Relaxed structures from a DFT study of randomly placed interstitial B atoms in Al (Fm-3m); 5.8 per 100 lattice sites

They can include metastable forms, forms that only their symmetry keeps from distorting, and reference structures, such as a clean host or a free molecule. Many lattices were held, and may come from another functional. Learned potentials proposed many of the starting structures, and made any amorphous part.

A periodic cell (208 Al and 12 B atoms), relaxed in PBEsol with the lattice free:
220
Lattice="4.0225 -10.0927 10.152 4.0858 -8.1331 -12.2668 14.2265 6.0941 -0.0207" pbc="T T T"
Al 4.108 -8.117 -12.246
Al 8.14 -6.069 -10.306
Al 6.126 -8.112 -10.24
Al 12.214 -5.993 -10.238
Al 10.172 -4.071 -10.233
Al 14.287 -4.059 -10.17
Al 18.308 -4.045 -10.232
Al 16.296 -2.042 -10.201
B 10.187 -8.024 -8.257
Al 6.067 -10.123 -8.224
Al 4.079 -8.122 -8.178
Al 8.039 -8.124 -8.188
Al 12.331 -8.108 -8.206
Al 6.105 -6.187 -8.18
Al 18.306 -6.08 -8.202
Al 14.227 -6.049 -8.213
Al 10.198 -5.908 -8.171
B 6.121 -4.044 -8.194
Al 8.262 -4.022 -8.174
Al 12.229 -4.046 -8.178
Al 16.274 -4.048 -8.197
Al 14.274 -2.021 -8.183
Al 16.281 -0.023 -8.181
B 8.203 -12.228 -6.277
Al 6.038 -12.19 -6.193
Al 10.328 -12.143 -6.216
Al 8.109 -10.076 -6.171
Al 12.26 -10.141 -6.19
Al 14.246 -8.079 -6.18
Al 18.209 -8.114 -6.202
Al 16.254 -6.059 -6.21
Al 14.248 -4.037 -6.183
Al 18.26 -4.024 -6.195
Al 12.217 -2.034 -6.156
Al 16.271 -2.023 -6.167
Al 14.245 -0.008 -6.16
Al 6.066 -8.134 -6.13
Al 10.171 -8.134 -6.095
Al 4.043 -6.14 -6.122
Al 8.137 -6.094 -6.092
Al 12.251 -6.045 -6.134
Al 10.194 -4.032 -6.116
Al 8.179 -1.973 -6.113
Al 16.235 2.005 -6.136
Al 6.111 -4.041 -6.043
Al 16.205 -12.08 -4.253
Al 12.178 -12.151 -4.159
Al 14.171 -10.074 -4.166
Al 12.206 -8.088 -4.153
Al 6.097 -6.137 -4.167
Al 10.184 -6.097 -4.155
Al 4.037 -4.075 -4.228
Al 8.134 -4.05 -4.161
Al 10.186 -14.208 -4.104
Al 8.136 -12.187 -4.103
Al 10.194 -10.118 -4.142
Al 6.053 -10.044 -4.101
Al 18.24 -10.036 -4.132
Al 20.272 -8.22 -4.088
Al 4.019 -8.129 -4.119
Al 8.124 -8.137 -4.133
Al 16.223 -8.102 -4.148
Al 14.254 -6.065 -4.127
Al 18.061 -6.065 -4.113
Al 12.241 -4.049 -4.139
Al 16.223 -4.008 -4.144
Al 6.122 -1.981 -4.145
Al 10.19 -1.997 -4.142
Al 14.221 -2.02 -4.138
Al 8.124 0.002 -4.074
Al 12.23 0.016 -4.132
Al 16.227 -0.026 -4.144
Al 14.246 2.02 -4.111
B 5.955 -12.183 -4.01
Al 10.177 -4.033 -2.338
Al 16.207 -14.271 -2.164
Al 6.062 -8.107 -2.187
Al 10.171 -8.11 -2.157
Al 8.111 -6.118 -2.191
Al 10.192 -0.01 -2.179
Al 10.132 -16.221 -2.109
Al 12.192 -14.165 -2.128
Al 10.153 -12.149 -2.13
Al 14.1 -12.127 -2.141
B 16.257 -12.128 -2.106
Al 18.399 -12.129 -2.076
Al 8.193 -10.138 -2.126
Al 12.173 -10.109 -2.125
Al 20.293 -10.077 -2.069
Al 16.21 -9.985 -2.077
Al 14.19 -8.094 -2.098
Al 3.998 -6.151 -2.108
Al 12.217 -6.105 -2.138
Al 16.212 -6.088 -2.06
Al 6.195 -4.082 -2.137
Al 14.218 -4.059 -2.092
B 4.054 -3.987 -2.075
Al 18.157 -4.028 -2.081
Al 8.038 -2.005 -2.133
Al 12.261 -2.001 -2.143
Al 16.197 -2.017 -2.101
Al 14.226 0.008 -2.1
Al 12.275 2.072 -2.066
Al 8.124 -14.196 -2.044
Al 18.23 -8.128 -2.038
Al 1.912 -4.05 -2.04
Al 4.059 -1.863 -2.041
Al 6.099 0.01 -2.034
Al 14.276 4.07 -2.026
Al 6.042 -12.17 -1.901
Al 10.158 -14.161 -0.19
Al 10.115 -6.183 -0.155
B 10.153 -4.036 -0.246
Al 8.072 -16.225 -0.076
Al 8.124 -12.105 -0.078
Al 12.228 -12.102 -0.083
Al 10.169 -10.147 -0.119
Al 8.169 -8.186 -0.122
Al 12.192 -8.136 -0.098
Al 20.301 -8.086 -0.051
Al 8.016 -3.999 -0.091
Al 12.293 -4.023 -0.083
Al 14.229 -2.02 -0.051
Al 10.178 -1.944 -0.052
Al 6.038 -10.287 -0.001
Al 14.182 -10.088 -0.025
Al 18.3 -10.079 -0.015
B 6.021 -8.176 -0.048
Al 3.879 -8.105 -0.031
Al 16.222 -8.083 -0.038
Al 14.169 -6.094 -0.038
Al 18.207 -6.072 -0.046
Al 6.113 -6.025 -0.045
Al 16.196 -4.07 -0.048
Al 1.997 -1.976 0.029
Al 6.106 -2.004 -0.003
Al 4.045 0.03 -0.004
Al 8.018 0.032 -0.028
Al 12.312 0.014 -0.041
Al 16.193 0.014 -0.018
B 10.155 0.174 -0.026
Al 6.077 2.078 -0.039
Al 14.223 2.065 0.005
Al 10.228 2.275 0.016
Al 12.259 4.082 0.018
Al 16.251 -12.128 0.054
Al 4.054 -4.065 0.085
Al 10.153 -4.021 1.949
Al 6.094 0.039 1.875
Al 7.987 -14.156 1.996
Al 6.046 -12.155 2.01
Al 14.217 -12.122 1.98
Al 10.154 -11.988 1.984
Al 8.096 -10.169 2.012
Al 12.21 -10.118 1.97
Al 16.254 -10.101 1.976
Al 10.104 -8.314 1.975
Al 14.235 -8.122 1.96
Al 18.263 -8.076 1.969
B 10.053 -6.195 2.003
Al 4.025 -6.066 2.035
Al 12.221 -6.117 1.987
Al 16.217 -6.073 1.958
Al 7.954 -6.043 2.015
Al 18.215 -4.078 2.018
Al 1.99 -4.025 2.018
Al 6.107 -4.018 1.984
Al 14.214 -4.007 1.972
Al 8.122 -2.061 2.008
Al 4.027 -1.993 1.972
Al 12.229 -2.033 2.028
Al 16.238 -2.003 2.002
Al 14.212 0.027 2.014
Al 6.056 -8.108 2.097
Al 10.158 0.008 2.119
Al 12.221 2.074 2.069
Al 4.065 -4.013 3.865
Al 8.04 -12.103 4.048
Al 6.051 -10.12 4.005
Al 14.245 -10.101 4.011
Al 4.064 -8.061 4.007
Al 16.262 -8.101 4.003
Al 6.11 -6.057 4.029
Al 14.396 -6.089 4.014
Al 18.272 -6.086 3.991
Al 8.118 -4.02 4.025
Al 16.229 -4.001 3.957
Al 10.161 -2.061 4.033
Al 6.121 -2.048 3.971
Al 14.173 -1.97 4.015
Al 12.159 0.023 4.043
Al 16.212 0.006 3.982
Al 10.111 -10.104 4.054
Al 12.207 -8.254 4.054
Al 8.071 -8.134 4.066
Al 10.124 -6.114 4.149
Al 12.202 -3.965 4.07
B 12.296 -6.125 4.164
Al 5.999 -12.115 6.044
Al 8.077 -10.119 6.048
Al 4.181 -10.061 6.064
Al 6.101 -8.062 6.078
Al 10.095 -8.132 6.111
Al 14.251 -8.085 6.108
Al 4.087 -6.215 6.079
Al 8.099 -6.073 6.068
Al 16.261 -6.117 6.058
Al 10.095 -4.006 6.075
Al 14.138 -3.931 6.131
B 16.282 -3.948 6.123
Al 12.132 -1.959 6.083
Al 16.197 -1.812 6.06
Al 12.215 -6.042 6.272
Al 6.043 -10.078 8.112
Al 8.088 -8.083 8.1
Al 12.152 -8.072 8.067
Al 10.082 -6.062 8.054
Al 14.255 -6.08 8.091
Al 4.062 -8.014 8.185
Al 16.243 -3.97 8.261

A periodic cell (208 Al and 12 B atoms), relaxed in PBEsol with the lattice free:
220
Lattice="4.0539 -8.1542 -12.2221 -12.1579 4.0462 -8.1261 8.1213 12.2067 -4.0529" pbc="T T T"
Al -2.012 4.032 -22.27
Al 0.008 6.066 -22.211
Al -4.061 1.972 -22.146
Al -6.202 -2.078 -20.333
Al -4.064 0.066 -20.284
Al -1.975 1.994 -20.319
Al -4.051 4.035 -20.291
Al 0.017 4.044 -20.313
Al -2.033 6.066 -20.29
Al 2.055 6.096 -20.328
Al 0.019 8.126 -20.308
Al 4.049 2.021 -18.383
Al 6.089 4.037 -18.364
Al -8.088 -2.084 -18.269
Al -6.127 -0.019 -18.264
Al -2.011 0.004 -18.293
Al -4.046 2.028 -18.31
Al 0.025 2.023 -18.329
Al -2.017 4.053 -18.312
Al 2.027 4.091 -18.341
Al -4.061 6.084 -18.279
Al 0.017 6.113 -18.309
Al 4.058 6.068 -18.31
Al -2.013 8.11 -18.293
Al 2.039 8.129 -18.29
Al 0.023 10.162 -18.278
Al -6.081 -4.111 -18.235
Al -4.069 -2.093 -18.175
Al 0.016 -0.023 -16.475
Al -6.06 2.022 -16.381
Al -2.08 2.039 -16.352
Al 0.014 4.082 -16.378
Al -4.048 -4.128 -16.265
Al 0.018 -4.084 -16.286
Al -6.092 -2.068 -16.268
Al -2.041 -2.108 -16.308
Al 2.078 -2.08 -16.295
Al -8.108 -0.067 -16.272
Al -4.029 -0.057 -16.324
Al 4.077 -0.115 -16.302
Al 1.993 2.04 -16.335
Al 6.219 1.957 -16.251
Al -4.038 4.101 -16.324
Al 4.062 4.163 -16.272
B 8.148 5.901 -16.277
Al -2.049 6.137 -16.303
Al 2.054 6.13 -16.293
Al 5.995 6.07 -16.255
Al -4.048 8.115 -16.272
Al 4.062 8.101 -16.26
Al 0.027 8.153 -16.288
Al -2.014 10.141 -16.28
B 4.124 2.031 -16.227
Al 8.125 3.813 -16.217
Al 2.052 10.149 -16.238
Al 0.01 -6.145 -14.384
B -0.113 0.007 -14.376
Al -2.071 -4.128 -14.297
Al 2.098 -4.097 -14.295
Al 0.004 -2.154 -14.271
Al -4.049 -2.115 -14.26
Al 2.069 -0.027 -14.26
Al 0.06 2.101 -14.289
Al -6.049 8.078 -14.259
Al -2.039 8.145 -14.255
Al -4.023 10.108 -14.257
Al -1.985 12.139 -14.264
Al 4.057 -2.048 -14.217
Al -6.04 -0.149 -14.243
Al -2.22 -0.068 -14.245
Al -10.114 -0.042 -14.248
Al -8.189 2.01 -14.238
B -6.03 2.013 -14.234
Al -3.901 2.029 -14.234
Al -2.194 4.102 -14.246
Al 2.079 4.111 -14.222
Al -6.06 4.173 -14.239
B -0.083 4.215 -14.218
Al -4.041 6.131 -14.245
Al 4.061 6.104 -14.201
Al 0.013 6.318 -14.247
Al 2.075 8.121 -14.203
Al 6.05 8.092 -14.182
Al 0.018 10.133 -14.225
Al 4.04 10.124 -14.234
Al 6.077 -0.034 -14.15
Al 4.021 2.018 -14.101
Al 8.111 1.984 -14.15
Al 10.155 4.047 -14.146
Al 6.081 4.052 -14.149
Al 8.12 6.084 -14.108
Al 4.05 -8.058 -12.236
Al 2.164 -6.124 -12.216
Al -0.011 -4.183 -12.204
Al 4.044 -4.085 -12.183
Al -2.15 -2.111 -12.18
Al 2.132 -2.068 -12.192
Al 6.019 -2.059 -12.162
Al -8.135 -0.051 -12.19
Al -4.048 -0.052 -12.165
Al 4.041 -0.016 -12.184
Al -0.005 0.076 -12.191
Al -10.106 2.006 -12.197
Al 2.054 2.004 -12.156
Al 6.089 2.016 -12.19
Al 8.106 4.028 -12.179
Al -8.112 4.071 -12.174
Al -4.02 4.11 -12.156
Al 4.048 4.074 -12.202
Al -6.032 6.079 -12.182
Al -2.056 6.146 -12.176
Al 2.051 6.083 -12.168
Al 6.08 6.096 -12.182
Al 10.165 6.07 -12.174
Al -4.052 8.11 -12.202
Al -0.045 8.144 -12.193
Al 4.086 8.127 -12.197
Al 8.141 8.094 -12.162
Al -2.028 10.159 -12.211
Al 2.025 10.178 -12.213
Al -4.026 12.071 -12.16
Al 0.022 12.177 -12.209
Al -1.853 14.194 -12.179
B -0.006 -2.086 -12.101
Al -6.088 2.006 -12.091
Al -2.083 2.045 -12.134
Al 0 4.031 -12.08
Al -5.937 10.096 -12.135
B -3.968 14.222 -12.14
Al 2.009 8.143 -10.411
Al -2.051 0.012 -10.265
Al -6.098 -0.026 -10.19
Al 2.051 0.02 -10.15
Al 6.06 0.004 -10.172
Al -8.125 2.003 -10.197
Al -4.081 2.046 -10.194
Al 0.045 2.046 -10.164
Al 4.05 2.038 -10.187
Al -10.115 4.045 -10.233
Al -6.061 4.037 -10.191
Al -2.043 4.048 -10.167
Al 2.046 4.051 -10.167
Al 6.076 4.056 -10.168
Al 4.098 6.05 -10.189
Al -8.089 6.083 -10.239
Al -0.05 6.065 -10.222
Al 8.128 6.069 -10.186
Al -2.055 8.141 -10.191
Al 6.124 8.116 -10.157
Al -0.053 10.21 -10.204
Al 4.071 10.174 -10.194
Al 2.022 12.204 -10.184
Al 2.092 -4.116 -10.098
Al 4.019 -2.034 -10.143
Al -4.047 6.084 -10.15
Al -5.981 8.1 -10.121
Al -4.028 10.165 -10.106
Al -1.989 12.168 -10.114
Al 0.03 14.222 -10.126
Al 0.043 -2.117 -9.993
B 1.873 8.12 -8.32
Al 4.06 8.131 -8.319
Al -4.171 -0.008 -8.154
Al 4.017 0.028 -8.162
Al -6.085 2.031 -8.151
Al 6.062 2.035 -8.158
Al 2.017 5.979 -8.164
Al 6.139 6.058 -8.166
Al -0.225 8.107 -8.169
Al 8.152 8.113 -8.179
Al 6.143 10.179 -8.206
Al 1.991 10.268 -8.194
Al 4.057 12.177 -8.176
Al -2.018 -2.151 -8.115
Al 2.068 -2.059 -8.128
B -2.017 0 -8.132
Al 0.136 0.001 -8.12
Al -2.004 2.146 -8.131
Al 2.035 2.063 -8.131
Al -8.099 3.941 -8.117
Al -4.083 4.023 -8.14
Al 0.011 4.082 -8.147
Al 4.073 4.067 -8.132
Al -2.05 6.045 -8.143
B -8.108 6.084 -8.095
Al -5.951 6.09 -8.089
Al -4.012 8.13 -8.103
Al -2.023 10.189 -8.114
Al -0.008 12.212 -8.125
Al 2.034 14.203 -8.115
Al 2.043 8.128 -6.164
B 4.221 8.192 -6.197
Al 8.143 10.16 -6.191
Al 4.106 10.311 -6.173
Al 6.122 12.191 -6.198
Al 0.073 -2.07 -6.085
Al 2.052 0.012 -6.093
Al -4.085 2.042 -6.073
Al 4.051 2.033 -6.127
Al 0.032 2.071 -6.086
Al -6.041 4.012 -6.057
Al -2.035 4.066 -6.105
Al 2.017 4.054 -6.131
Al 4.108 6.039 -6.098
Al -4.037 6.067 -6.075
Al -0.025 6.052 -6.107
Al -2.014 8.08 -6.106
Al 6.309 8.087 -6.147
Al -2.018 0.014 -5.997
Al 0.031 0.006 -4.094
Al -2.018 2.049 -4.091
Al 2.009 2.019 -4.085
Al 4.059 3.889 -4.059
Al 0.006 4.061 -4.08
Al 1.934 6.081 -4.057
Al 4.122 8.166 -4.026
Al 6.054 10.171 -3.982
B 4.075 6.008 -3.903
Al 0.01 2.018 -2.085
Al 1.938 4.051 -2.016

A periodic cell (208 Al and 12 B atoms), relaxed in PBEsol with the lattice free:
220
Lattice="-0.0122 8.0935 12.1816 -0.0106 -12.1337 8.1167 16.3573 0.0019 -0.0177" pbc="T T T"
Al 8.141 0.032 0.081
Al 0.032 -2.118 2.015
Al 4.096 -2.059 2.044
Al 2.29 0.023 2.021
Al 6.099 -0.01 2.024
Al 14.346 0.027 2.015
B 14.217 -2.156 2.141
Al 8.116 -2.053 2.067
Al 12.105 -2.072 2.093
B 0.185 0.029 2.052
Al 10.237 0.026 2.062
Al 8.145 -0.006 3.928
Al 8.178 -4.065 4.046
Al 6.079 -2.058 4.038
Al 6.08 2.034 4.008
Al 10.195 2.043 3.986
Al 14.325 1.961 4.022
Al 6.163 -6.071 4.063
Al 10.217 -6.092 4.083
Al 14.286 -6.076 4.09
Al 0.017 -4.08 4.094
Al 4.089 -4.062 4.062
Al 12.207 -4.098 4.133
Al 10.208 -2.073 4.069
Al 2.09 -2.05 4.083
Al 4.124 -0.009 4.07
Al 12.227 0.03 4.054
Al 2.131 2.044 4.096
Al 0.046 0.036 4.188
Al 14.294 -2.009 4.26
Al 4.081 -6.06 5.96
Al 8.107 2.14 6.031
Al 6.029 3.991 6.032
B 12.128 3.997 6.04
Al 6.206 -8.079 6.082
Al 10.2 -8.098 6.077
Al 14.316 -8.098 6.086
Al 1.967 -8.043 6.057
Al 12.263 -6.112 6.105
Al 16.337 -6.057 6.059
Al 8.179 -6.038 6.072
Al 14.313 -4.056 6.087
Al 2.006 -4.024 6.059
Al 6.134 -4.015 6.055
Al 10.227 -4.05 6.118
Al 8.163 -2.152 6.099
Al 0.029 -2.026 6.078
Al 4.087 -2.045 6.076
Al 12.237 -2.019 6.094
Al 2.085 -0.005 6.075
Al 6.008 -0.014 6.109
B 8.168 0.001 6.083
Al 10.315 -0.007 6.089
Al 14.315 0.029 6.092
Al 12.275 1.884 6.096
Al 0.03 2.009 6.106
Al 4.074 2.013 6.112
Al 2.054 4.043 6.103
Al 10.026 4.038 6.084
Al 14.324 4.025 6.091
Al 12.271 -12.082 8.121
Al 2.078 -10.053 8.058
Al 6.159 -10.118 8.127
Al 10.216 -10.116 8.129
Al 14.292 -10.104 8.064
Al 4.131 -8.175 8.118
Al 0.017 -8.07 8.077
Al 8.176 -8.093 8.089
Al 12.227 -8.101 8.102
Al 10.208 -6.072 8.094
Al 1.93 -6.036 8.089
B 4.093 -6.035 8.098
Al 6.255 -6.03 8.112
Al 14.328 -6.049 8.079
Al 12.286 -4.054 8.062
Al -0.003 -4.011 8.1
Al 8.169 -4.031 8.141
Al 4.058 -3.895 8.115
Al 6.101 -2.054 8.145
Al 2.027 -2.003 8.11
Al 14.33 -2.001 8.07
Al 0.003 0.007 8.085
Al 4.065 -0.028 8.14
Al 12.279 -0.002 8.135
Al 2.039 1.991 8.113
Al 14.333 2.003 8.106
Al 0.044 4.006 8.072
Al 4.033 4.01 8.114
Al 10.231 -2.038 8.157
Al 8.137 0.036 8.232
Al 6.048 2.045 8.156
Al 10.223 2.002 8.187
Al 8.126 3.862 8.164
Al 12.216 3.989 8.187
Al 14.307 -8.083 9.92
Al 12.3 -2.036 10.012
Al 4.105 -10.088 10.131
Al 8.16 -10.086 10.138
Al 12.257 -10.148 10.111
Al 0.043 -9.983 10.085
Al 2.05 -8.108 10.115
Al 6.161 -8.11 10.149
Al 10.202 -8.078 10.124
Al 8.168 -6.085 10.126
Al 0.046 -6.024 10.107
Al 12.236 -6.006 10.06
Al 10.218 -4.065 10.071
Al 14.356 -4.065 10.053
Al -0.004 -2.005 10.101
Al 8.159 -1.986 10.097
Al 6.099 0.014 10.127
Al 10.213 0.045 10.127
Al 14.362 0.036 10.092
Al 0.03 2.022 10.138
Al 12.279 1.972 10.141
Al 14.324 3.904 10.114
Al 2.076 4.01 10.137
Al 12.351 6.048 10.072
B 14.502 6.052 10.055
Al 4.069 -6.04 10.242
Al 2 -3.975 10.153
Al 6.131 -4.005 10.161
Al 4.061 -1.997 10.169
Al 2.025 -0.003 10.151
Al 4.053 1.989 10.154
Al 8.127 2.048 10.197
Al 10.215 3.94 10.212
Al 6.021 4.002 10.211
Al 0.241 6.044 10.155
Al 4.064 6.064 10.18
Al 8.083 6.034 10.327
B 10.255 6.111 10.357
Al 8.196 -4.016 11.925
Al 12.255 -8.06 12.027
B 14.441 -7.99 12.038
Al 8.135 -8.07 12.127
Al 6.083 -6.091 12.126
Al 10.188 -6.069 12.093
Al 2.033 -6.032 12.13
Al 4.06 -4.004 12.121
Al 10.183 -1.967 12.109
Al 14.484 -2.007 12.137
Al 6.082 -1.949 12.116
Al 8.143 0.008 12.132
Al 0.199 -8.081 12.168
Al 4.064 -8.097 12.152
Al 14.345 -5.862 12.157
Al 12.21 -4.179 12.151
Al 0.02 -4.025 12.151
Al 2.012 -1.996 12.18
B 12.351 -2.041 12.161
Al 0.01 0.035 12.165
Al 4.056 0.022 12.187
Al 12.283 0.119 12.197
Al 2.049 2.037 12.182
Al 6.086 1.996 12.186
Al 10.175 2 12.213
Al 14.344 2.002 12.152
Al 12.229 3.904 12.18
Al 0.052 3.991 12.18
Al 4.067 4.033 12.199
Al 2.092 6.021 12.185
Al 14.163 5.99 12.18
Al 6.076 6.06 12.222
Al 8.094 3.982 12.252
Al 10.161 6.063 12.445
B 8.135 -3.95 14.027
Al 4.043 -6.077 14.11
Al 8.074 -6.113 14.139
Al 2.026 -4.05 14.148
Al 5.989 -4.022 14.108
Al 4.065 -1.991 14.11
Al 0.065 -6.017 14.213
Al 10.265 -4.048 14.223
Al 14.348 -4.015 14.227
Al 16.339 -1.99 14.183
Al 8.151 -1.83 14.183
Al 1.99 0.046 14.174
Al 6.117 0.045 14.188
Al 10.202 0.018 14.239
Al 14.341 0.057 14.225
Al 0 2.026 14.202
Al 4.063 2.047 14.194
Al 8.156 1.981 14.231
Al 14.275 3.823 14.209
Al 2.034 4.045 14.232
Al 6.111 4.016 14.232
Al 10.188 3.978 14.243
Al 12.189 -5.991 14.286
Al 12.242 -1.995 14.311
Al 12.22 2.01 14.25
Al 14.345 -6.05 16.051
Al 2.05 -6.068 16.206
Al 5.83 -6.106 16.199
Al 4.037 -4.116 16.215
Al 0.037 -4.003 16.207
Al 8.081 -3.984 16.218
Al 12.263 -3.98 16.209
Al 1.893 -1.976 16.228
Al 14.336 -1.988 16.209
Al 12.257 0.002 16.245
Al 16.329 0.047 16.214
Al 4.075 0.154 16.21
Al 1.992 2.032 16.216
B 7.914 -6.149 16.309
Al 10.11 -6.076 16.297
B 4.029 -1.976 16.274
Al 6.182 -1.976 16.259
Al 10.191 -1.984 16.259
Al 8.163 0.013 16.267
Al 14.31 -3.931 18.236
Al 12.257 -2.004 18.25
Al 2.034 -4.035 18.288
Al 6.117 -4.044 18.341
Al 10.204 -3.894 18.266
Al -0.001 -1.985 18.273
Al 8.152 -2.028 18.293
Al 4.109 -2.002 18.396
Al 0.019 -3.987 20.208
Al 4.076 -4.046 20.278
